Relaxed structures: P63/mmc Ru(0001) on Fm-3m PaN(111)

7 cells of Ru(0001) on 4 of PaN(111), with [41-50] along [10-1]; the film is strained by −2.3% and −2.3% in the plane and +1.2% along its normal. The learned potential PET-MAD placed the film on the substrate, for up to three pairs of terminations. DFT then relaxed up to 6 Å on each side of the interface, with the rest of the substrate held and the rest of the film rigid, and the same atoms of each slab alone.

The strained slab of P63/mmc Ru(0001) alone (Ru42), relaxed in r2SCAN+rVV10:
42
Lattice="6.9796 0 0 -3.4898 6.0446 0 0 0 24" pbc="T T F"
Ru 4.742 0.441 6.676
Ru 0.255 1.305 6.676
Ru 2.747 2.168 6.676
Ru -1.74 3.032 6.676
Ru 0.753 3.895 6.676
Ru 3.246 4.759 6.676
Ru -1.241 5.622 6.676
Ru 6.235 0.152 8.749
Ru 1.748 1.015 8.749
Ru 4.241 1.879 8.749
Ru -0.246 2.742 8.749
Ru 2.247 3.606 8.749
Ru -2.24 4.469 8.749
Ru 0.252 5.333 8.749
Ru 4.741 0.438 10.896
Ru 0.254 1.302 10.896
Ru 2.747 2.165 10.896
Ru -1.74 3.029 10.896
Ru 0.753 3.893 10.896
Ru 3.245 4.756 10.896
Ru -1.242 5.62 10.896
Ru 6.236 0.151 13.071
Ru 1.749 1.015 13.071
Ru 4.242 1.878 13.071
Ru -0.245 2.742 13.071
Ru 2.248 3.605 13.071
Ru -2.239 4.469 13.071
Ru 0.254 5.332 13.071
Ru 4.739 0.44 15.238
Ru 0.253 1.304 15.238
Ru 2.745 2.167 15.238
Ru -1.742 3.03 15.238
Ru 0.751 3.894 15.238
Ru 3.244 4.758 15.238
Ru -1.243 5.621 15.238
Ru 6.237 0.153 17.319
Ru 1.75 1.017 17.319
Ru 4.243 1.88 17.319
Ru -0.244 2.744 17.319
Ru 2.248 3.607 17.319
Ru -2.239 4.471 17.319
Ru 0.254 5.334 17.319
